Relaxed surfaces of Ir2B (P63/mmc)

Miller indices refer to the conventional cell with roughly a = 2.8 Å, c = 10.5 Å. A slab's termination, or an adsorbate's site, needn't be the most stable one. Unless it was free, the lattice is the bulk crystal's, which may come from another functional.

A (10-10) slab (10 B and 20 Ir atoms), relaxed in r2SCAN:
30
Lattice="2.7652 0 0 0 10.7265 0 0 0 24.6971" pbc="T T F"
B 1.383 2.682 6.55
Ir 0 1.249 7.209
Ir 0 4.114 7.209
B 0 8.045 7.682
Ir 1.383 6.511 8.003
Ir 1.383 9.578 8.003
B 0 2.682 8.783
Ir 1.383 1.202 9.616
Ir 1.383 4.162 9.616
Ir 0 6.568 10.331
Ir 0 9.522 10.331
B 1.383 8.045 11.059
B 1.383 2.682 11.196
Ir 0 1.212 11.98
Ir 0 4.151 11.98
Ir 1.383 6.576 12.717
Ir 1.383 9.514 12.717
B 0 8.045 13.501
B 0 2.682 13.639
Ir 1.383 1.204 14.366
Ir 1.383 4.159 14.366
Ir 0 6.565 15.081
Ir 0 9.525 15.081
B 1.383 8.045 15.915
Ir 0 1.148 16.694
Ir 0 4.215 16.694
B 1.383 2.682 17.015
Ir 1.383 6.612 17.488
Ir 1.383 9.477 17.488
B 0 8.045 18.147

A (10-11) slab (10 B and 20 Ir atoms), relaxed in r2SCAN:
30
Lattice="2.7652 0 0 1.3826 10.9906 0 0 0 25.6164" pbc="T T F"
B 1.383 2.305 7.335
Ir 2.765 0.801 7.785
Ir 1.383 6.162 8.133
B 2.765 7.724 8.073
Ir 2.765 3.655 8.158
Ir 1.383 9.18 8.614
B 2.765 1.903 9.535
Ir 1.383 0.242 10.095
Ir 2.765 5.641 10.365
Ir 1.383 3.158 10.586
Ir 2.765 8.558 10.858
B 1.383 6.978 11.322
B 1.383 1.368 11.914
Ir 1.383 10.757 12.427
Ir 1.383 5.192 12.691
Ir 2.765 2.668 12.926
Ir 1.383 8.093 13.19
B 2.765 6.492 13.702
B 2.765 0.882 14.294
Ir 2.765 10.293 14.758
Ir 2.765 4.701 15.031
Ir 1.383 2.218 15.251
Ir 2.765 7.618 15.521
B 1.383 5.957 16.082
Ir 1.383 9.671 17.003
B 1.383 0.136 17.543
Ir 2.765 1.698 17.483
Ir 1.383 4.205 17.459
Ir 1.383 7.059 17.831
B 2.765 5.555 18.281
